Relaxed surfaces of Cu3V4O12 (Im-3)

Miller indices refer to the conventional cell with roughly a = 7.3 Å. A slab's termination, or an adsorbate's site, needn't be the most stable one. Unless it was free, the lattice is the bulk crystal's, which may come from another functional.

A (110) slab (9 Cu, 36 O and 12 V atoms, net moment 3 μB), relaxed in r2SCAN with the first 23 atoms held:
57
Lattice="6.2123 0 0 -2.0708 5.857 0 0 0 29.1782" pbc="T T F"
O -0.489 1.993 11.754
O 2.099 5.654 11.754
O 2.042 1.241 12.352
O 3.653 3.518 12.352
O -0.028 4.413 12.705
V 3.106 0 13.304
V -1.035 2.929 13.304
Cu 2.071 2.929 13.304
O 4.17 1.444 13.902
O 0.489 2.339 14.255
O 2.099 4.616 14.255
O 2.042 0.204 14.854
O 4.63 3.864 14.854
O 5.723 0.346 15.805
V 1.035 1.464 15.84
Cu 4.142 1.464 15.84
Cu 0 4.393 15.84
V 3.106 4.393 15.84
O 2.56 2.583 15.875
O 0.028 2.725 16.826
O 1.582 4.922 16.826
O 1.582 0.589 17.425
O 4.113 4.169 17.425
O 1.721 0.481 7.293
O 4.262 4.075 7.293
O 4.252 1.386 7.676
Cu -2.054 5.845 8.087
V 2.997 0.162 8.29
V 4.988 2.978 8.29
O 0.161 4.279 8.736
O 0.131 1.632 9.171
O 2.647 5.189 9.171
O 2.59 0.939 9.768
O 4.12 3.102 9.768
O 1.597 3.264 10.746
Cu 0.026 4.374 10.73
V 0.924 1.482 10.753
Cu 4.108 1.488 10.837
V 3.052 4.492 10.753
O -1.552 5.49 10.807
O 4.131 1.472 17.804
Cu 6.184 0.02 18.286
V 3.02 0.038 18.375
V 5.112 2.997 18.375
O 0.056 4.353 18.951
O 0.114 1.649 19.327
O 2.625 5.2 19.327
O 2.641 0.857 19.998
O 4.214 3.081 19.998
V 0.902 1.464 20.819
V 3.062 4.519 20.819
Cu 4.168 1.446 21.013
Cu 0.141 4.293 20.954
O 1.77 3.141 21.085
O -1.435 5.408 21.105
O -0.356 1.913 21.852
O 2.22 5.555 21.852

A (110) slab (9 Cu, 36 O and 12 V atoms, net moment 3 μB), relaxed in r2SCAN with the first 24 atoms held:
57
Lattice="6.2123 0 0 -2.0708 5.857 0 0 0 29.777" pbc="T T F"
O -0.489 1.993 11.754
O 2.099 5.654 11.754
O 2.042 1.241 12.352
O 3.653 3.518 12.352
O -0.028 4.413 12.705
V 3.106 0 13.304
V -1.035 2.929 13.304
Cu 2.071 2.929 13.304
O 4.17 1.444 13.902
O 0.489 2.339 14.255
O 2.099 4.616 14.255
O 2.042 0.204 14.854
O 4.63 3.864 14.854
O 5.723 0.346 15.805
V 1.035 1.464 15.84
Cu 4.142 1.464 15.84
Cu 0 4.393 15.84
V 3.106 4.393 15.84
O 2.56 2.583 15.875
O 0.028 2.725 16.826
O 1.582 4.922 16.826
O 1.582 0.589 17.425
O 4.113 4.169 17.425
O 4.113 1.484 17.777
O 1.871 0.561 6.864
O 3.985 2.252 7.335
Cu 0.201 0.048 7.703
O 2.437 5.529 7.804
V 3.168 0.715 7.889
O -0.471 4.411 8.307
V 5.114 2.895 8.503
O 0.071 1.714 8.976
O 2.644 0.89 9.606
O 4.109 3.112 9.89
O 1.579 3.405 10.577
Cu -0.005 4.525 10.675
O -1.68 5.533 10.679
Cu 4.15 1.398 10.767
V 1.01 1.489 10.788
V 3.109 4.384 10.973
Cu -2.036 5.821 18.348
V 3.092 0.219 18.372
V -0.821 2.968 18.53
O 0.098 4.346 19.004
O 0.043 1.659 19.232
O 2.597 5.234 19.252
O 2.66 0.894 19.958
O 4.22 3.106 20.001
V 3.002 4.497 20.76
Cu 4.245 1.498 21.02
O 1.785 3.237 20.998
Cu 0.079 4.114 21.081
O -1.428 5.305 21.18
V 1.152 1.254 21.36
O 2.304 5.626 21.789
O -0.326 2.039 21.852
O 2.067 1.187 22.646

A (211) slab (12 Cu, 48 O and 16 V atoms, net moment 4 μB), relaxed in r2SCAN with the first 30 atoms held:
76
Lattice="6.2123 0 0 0 10.1447 0 0 0 26.5176" pbc="T T F"
O 3.653 7.643 11.144
O 5.723 6.024 11.387
O 0.489 3.522 11.733
O 6.184 0.951 12.039
O 2.099 9.546 12.242
Cu 2.071 2.536 12.262
V 5.177 2.536 12.262
O 2.042 5.671 12.282
Cu 2.071 7.609 12.262
V 5.177 7.609 12.262
O 4.17 4.121 12.486
O 3.653 1.55 12.791
O 4.63 9.193 13.137
O 0.489 7.574 13.381
O 4.17 6.622 13.523
Cu 0 0 13.726
V 3.106 0 13.726
V 3.106 5.072 13.726
O 2.042 3.522 13.93
O 5.723 2.571 14.072
O 1.582 0.951 14.316
O 2.56 8.595 14.661
O 2.042 6.024 14.967
O 4.113 0.599 15.211
V 1.035 2.536 15.191
Cu 4.142 2.536 15.191
O 4.17 4.474 15.171
V 1.035 7.609 15.191
Cu 4.142 7.609 15.191
O 0.028 9.193 15.414
O 5.484 5.497 6.75
O 0.208 10.013 6.898
Cu 1.923 0.478 7.438
O 3.791 0.721 7.68
O 4.018 3.407 7.979
V 5.196 10.005 8.046
V 4.991 4.865 8.119
O 1.606 2.316 8.276
O 4.622 8.379 8.531
O 4.085 6.016 9.092
O 0.102 4.424 9.242
Cu 6.165 2.472 9.289
V 2.954 2.653 9.292
Cu 6.175 7.547 9.271
O 6.049 0.558 9.422
V 3.051 7.711 9.524
O 2.195 9.193 9.465
O 1.604 6.679 9.653
O 2.538 4.099 10.147
O 4.62 2.493 10.445
O 2.109 1.511 10.6
Cu 4.126 5.053 10.821
V 0.967 5.054 10.89
V 1.031 10.142 10.879
O 6.204 8.602 10.987
O 5.827 6.701 15.77
O 0.564 4.12 16.111
O 2.559 2.413 16.272
O 0.114 1.552 16.453
Cu 2.136 5.052 16.656
O 4.069 8.667 16.779
V 5.259 0.114 16.873
V 5.348 4.964 16.934
O 3.705 5.981 17.201
O 1.602 7.669 17.501
O 4.827 3.524 17.778
O 4.197 1.078 17.899
V 3.315 7.563 17.851
V 2.889 2.46 18.02
O 6.084 9.507 18.103
O 6.07 5.773 18.202
Cu 0.063 2.416 18.266
O 2.339 4.048 18.27
Cu 6.102 7.655 18.389
O 1.681 1.643 18.822
O 4.217 7.722 19.23

A (411) slab (21 Cu, 84 O and 28 V atoms, net moment 7 μB), relaxed in r2SCAN with the first 48 atoms held:
133
Lattice="10.1447 0 0 -5.0723 10.7601 0 0 0 26.3601" pbc="T T F"
O 4.121 8.535 11.414
O 3.522 0.481 11.472
O 4.474 4.75 11.554
O 0.599 4.815 11.577
Cu 2.536 4.782 11.566
Cu 7.609 4.782 11.566
V 0 10.162 11.566
V 5.072 10.162 11.566
O 0.951 1.029 11.718
O 1.55 9.083 11.66
O 2.501 6.609 12.212
O 8.595 0.183 12.317
V 2.536 1.793 12.411
V 7.609 1.793 12.411
O -0.951 2.823 12.352
Cu 5.072 7.173 12.411
O 6.024 0.763 12.47
O 6.622 3.404 12.506
O -2.501 7.738 12.611
O 4.121 2.557 13.105
O -1.55 5.263 13.163
O -0.599 9.532 13.245
V 0 4.184 13.257
V 5.072 4.184 13.257
O -4.474 9.597 13.268
Cu -2.536 9.564 13.257
Cu 2.536 9.564 13.257
O 1.55 3.106 13.35
O 6.024 5.812 13.409
O 2.501 0.631 13.902
O 3.522 4.965 14.008
O 4.121 7.605 14.043
Cu 5.072 1.196 14.102
V -2.536 6.576 14.102
V 2.536 6.576 14.102
O 0.951 5.546 14.161
O 1.55 8.186 14.196
O 7.643 1.76 14.302
O -0.951 7.34 14.795
O -0.599 3.554 14.936
Cu 2.536 3.587 14.947
Cu 7.609 3.587 14.947
V 0 8.967 14.947
V 5.072 8.967 14.947
O 3.522 10.046 14.854
O 5.671 3.619 14.959
O -3.522 7.888 15.041
O 0.951 10.594 15.1
O -1.844 8.475 6.341
O 2.948 7.35 6.826
O 3.616 10.074 7.103
O 0.787 9.286 7.175
O -4.03 10.064 7.224
O 5.633 1.419 7.39
Cu -0.212 7.616 7.37
V 2.55 8.832 7.485
O 7.304 3.776 7.619
V -2.661 9.109 7.601
Cu 5.439 3.392 7.732
O 8.951 1.784 7.907
Cu 2.388 6.01 7.923
V 9.909 0.462 8.092
Cu 7.39 5.805 8.094
V 0.124 10.746 8.068
O 3.651 3.031 8.18
O -0.784 6.012 8.16
O -1.617 10.464 8.239
O 5.415 5.374 8.256
O 1.493 4.589 8.734
O -2.801 7.76 8.732
O 1.257 1.585 8.838
V 2.239 3.058 9.039
V 7.837 3.147 9.168
O 2.617 8.854 9.198
O -0.775 3.763 9.671
O 0.618 10.729 9.709
O 4.463 10.694 9.72
V -0.099 5.653 9.777
O 3.54 6.417 9.751
Cu 2.541 10.712 9.829
Cu 2.41 0.259 9.901
O 6.735 4.224 10.026
V 5.048 5.592 9.96
O 0.986 6.945 10.051
O 7.569 1.794 10.328
O -1.579 6.185 10.621
O 5.997 6.761 10.738
O -0.986 8.782 10.674
Cu 0.059 2.393 10.771
O 2.549 3.013 10.77
V 2.515 7.741 10.839
V -2.435 7.934 10.753
O -3.524 9.391 10.75
O 7.579 5.37 15.646
O 4.126 1.546 15.739
O 1.579 2.182 15.775
Cu -0.063 5.961 15.775
O -4.154 10.308 15.756
V 7.598 0.437 15.929
V 2.702 0.457 15.941
O 2.533 6.561 15.889
O -1.581 9.613 15.939
O 3.451 4.047 16.544
O 9.146 1.375 16.621
V 0.312 2.945 16.615
O 4.392 8.328 16.61
Cu 2.529 8.309 16.675
O 0.655 8.489 16.671
O 6.552 1.904 16.816
O 0.816 4.595 16.821
V 5.044 2.876 16.871
Cu -2.499 8.304 17.217
O 2.516 10.161 17.217
O -1.139 6.7 17.311
O 5.88 4.421 17.444
Cu 0.248 0.099 17.481
V 7.269 5.384 17.453
O 2.545 0.687 17.589
Cu 8.182 2.588 17.751
V 2.745 5.275 17.773
V 0.178 7.549 18.14
O -3.93 9.277 18.135
O 0.615 2.316 18.215
O 4.103 6.186 18.156
O 6.684 6.876 18.235
O 4.405 2.355 18.3
O -1.909 4.324 18.326
V 5.023 7.92 18.264
Cu 2.512 2.364 18.478
O 1.528 6.557 18.512
O 2.587 4.167 19.001
O -0.395 8.441 19.324
O 4.097 8.48 19.414

A (321) slab (18 Cu, 72 O and 24 V atoms, net moment 6 μB), relaxed in r2SCAN with the first 47 atoms held:
114
Lattice="6.2123 0 0 -2.0708 15.4963 0 0 0 27.9133" pbc="T T F"
O -0.028 9.716 11.526
V 1.035 3.874 11.873
Cu 4.142 3.874 11.873
Cu 0 11.622 11.873
V 3.106 11.622 11.873
O 0.028 13.528 12.219
O 4.113 15.089 12.312
O 0.489 2.175 12.498
O -0.489 4.697 12.631
O 3.653 6.333 12.698
O -0.028 7.294 12.738
Cu 2.071 1.107 12.831
V 5.177 1.107 12.831
V 1.035 8.855 12.831
O 2.099 10.416 12.924
O 4.63 11.377 12.965
O 2.56 13.013 13.031
O 3.653 0.039 13.165
O 4.17 2.621 13.35
O 2.042 4.182 13.444
Cu 2.071 6.088 13.79
V 5.177 6.088 13.79
V 1.035 13.836 13.79
Cu 4.142 13.836 13.79
O 2.099 7.994 14.136
O -0.028 9.555 14.23
O 0.489 12.137 14.415
O -0.489 14.659 14.548
O 5.723 0.799 14.615
O 2.042 1.76 14.655
V 3.106 3.321 14.749
V -1.035 11.069 14.749
Cu 2.071 11.069 14.749
O 4.17 4.881 14.842
O 0.489 5.842 14.882
O 4.63 7.479 14.949
O 3.653 10 15.082
O 4.17 12.583 15.268
O 2.042 14.143 15.361
V 1.035 0.553 15.707
Cu 4.142 0.553 15.707
Cu 0 8.302 15.707
V 3.106 8.302 15.707
O 4.17 2.46 16.054
O 2.042 4.02 16.147
O 2.56 6.603 16.332
O 1.582 9.124 16.466
O -1.957 15.027 7.191
O -0.676 5.182 7.999
Cu -0.207 15.286 7.978
O 3.715 0.293 8.309
V 3.049 14.794 8.334
O 1.895 10.698 8.447
O 2.47 13.114 8.377
O 3.983 2.918 8.71
O 1.584 1.651 8.92
Cu 3.986 12.096 8.996
O -0.613 11.102 9.127
V 1.016 11.973 9.078
V 5.019 4.26 9.182
O 0.374 8.641 9.225
O -0.088 13.733 9.406
V 3.034 1.83 9.826
Cu 2.087 9.341 9.796
O 3.913 15.189 9.774
Cu -0.039 1.615 9.948
V -0.907 9.365 10.067
O 0.102 3.549 10.182
O 4.486 7.703 10.331
O 4.115 5.185 10.38
O 3.62 10.221 10.565
O 1.505 11.874 10.723
Cu -0.054 6.729 10.809
O 4.06 12.788 10.863
V -0.879 14.364 10.894
O 2.11 0.38 11.005
O 4.585 1.453 11.005
O 2.566 3.056 11.014
O 1.581 5.705 11.016
V 3.088 6.7 11.118
O 2.123 8.186 11.358
V 1.021 5.446 16.452
O -0.534 10.777 16.483
O 1.902 11.779 16.609
Cu 4.165 5.567 16.663
O -1.959 14.874 16.695
O 2.578 0.23 16.751
O 0.6 1.98 16.932
V 3.111 13.224 16.875
O -0.376 4.631 17.058
O 0.202 7.1 17.255
O 4.083 8.625 17.277
V 1.186 10.381 17.597
Cu 2.187 2.749 17.694
Cu 4.184 10.486 17.694
V 5.396 2.636 17.939
O 4.082 12.351 17.89
O 2.22 14.131 18.14
O 3.726 3.609 18.408
O 4.899 1.093 18.495
O 4.098 6.367 18.48
V -0.714 7.79 18.536
V 0.828 15.413 18.467
O 2.471 10.345 18.631
Cu 4.143 15.199 18.638
O -0.056 9.445 18.659
O -0.392 14.446 19.039
O 2.394 1.416 19.063
O -0.018 3.28 19.241
V 3.509 5.033 19.459
O 1.89 5.197 19.816
O -0.158 7.066 19.91
Cu 0.059 5.092 20.083
O 4.524 4.929 20.775
